Relaxed structures: P-6m2 MoC(10-10) on P63/mmc Os(10-10)

3 cells of MoC(10-10) on 2 of Os(10-10), with [0001] along [1-210]; the film is strained by −1.1% and −3.2% in the plane and +1.2% along its normal. The learned potential PET-MAD placed the film on the substrate, for up to three pairs of terminations. DFT then relaxed up to 6 Å on each side of the interface, with the rest of the substrate held and the rest of the film rigid, and the same atoms of each slab alone.

The interface (15 C, 15 Mo and 20 Os atoms), relaxed in r2SCAN+rVV10:
50
Lattice="2.7285 0 0 0 8.6295 0 0 0 35.84" pbc="T T F"
Os 0.004 3.238 6.589
Os 0.004 7.552 6.589
Os 1.367 1.079 7.251
Os 1.367 5.394 7.251
Os 1.366 3.235 8.811
Os 1.366 7.55 8.811
Os 0.001 1.079 9.596
Os 0.001 5.394 9.596
Os 0 3.236 11.199
Os 0 7.551 11.199
Os 1.365 1.078 11.976
Os 1.365 5.393 11.987
Os 1.364 3.243 13.585
Os 1.364 7.544 13.585
Os 0 1.079 14.298
Os 0 5.394 14.368
Os 0 3.222 15.9
Os 0 7.565 15.9
Os 1.364 1.079 16.629
Os 1.363 5.394 16.718
C 1.363 4.032 18.289
C 1.363 6.758 18.288
C 1.363 1.08 18.547
Mo 2.727 2.551 19.099
Mo 2.727 8.239 19.099
Mo 2.727 5.395 19.2
C 1.363 2.538 20.791
C 1.363 8.252 20.791
C 1.363 5.395 20.884
Mo 2.727 1.08 21.643
Mo 2.727 3.955 21.681
Mo 2.727 6.835 21.681
C 1.363 1.081 23.351
C 1.363 3.957 23.351
C 1.363 6.834 23.351
Mo 2.727 2.519 24.209
Mo 2.727 5.395 24.209
Mo 2.727 8.272 24.209
C 1.36 2.519 25.897
C 1.36 5.396 25.897
C 1.36 8.272 25.897
Mo 2.726 1.08 26.757
Mo 2.726 3.957 26.757
Mo 2.726 6.833 26.757
C 1.361 1.076 28.467
C 1.361 3.953 28.467
C 1.361 6.829 28.467
Mo 2.727 2.515 29.221
Mo 2.727 5.391 29.221
Mo 2.727 8.268 29.221

The strained slab of P-6m2 MoC(10-10) alone (15 C and 15 Mo atoms), relaxed in r2SCAN+rVV10:
30
Lattice="2.7285 0 0 0 8.6295 0 0 0 24" pbc="T T F"
C 1.36 1.096 6.567
C 1.36 3.973 6.567
C 1.36 6.849 6.567
Mo 2.724 2.534 7.209
Mo 2.724 5.411 7.209
Mo 2.724 8.287 7.209
C 1.36 2.535 8.921
C 1.36 5.411 8.921
C 1.36 8.288 8.921
Mo 2.724 1.097 9.773
Mo 2.724 3.973 9.773
Mo 2.724 6.85 9.773
C 1.36 1.097 11.455
C 1.36 3.973 11.455
C 1.36 6.85 11.455
Mo 2.724 2.535 12.313
Mo 2.724 5.411 12.313
Mo 2.724 8.288 12.313
C 1.357 2.535 14.001
C 1.357 5.412 14.001
C 1.357 8.288 14.001
Mo 2.723 1.096 14.861
Mo 2.723 3.973 14.861
Mo 2.723 6.849 14.861
C 1.358 1.092 16.572
C 1.358 3.969 16.572
C 1.358 6.845 16.572
Mo 2.724 2.531 17.325
Mo 2.724 5.407 17.325
Mo 2.724 8.284 17.325
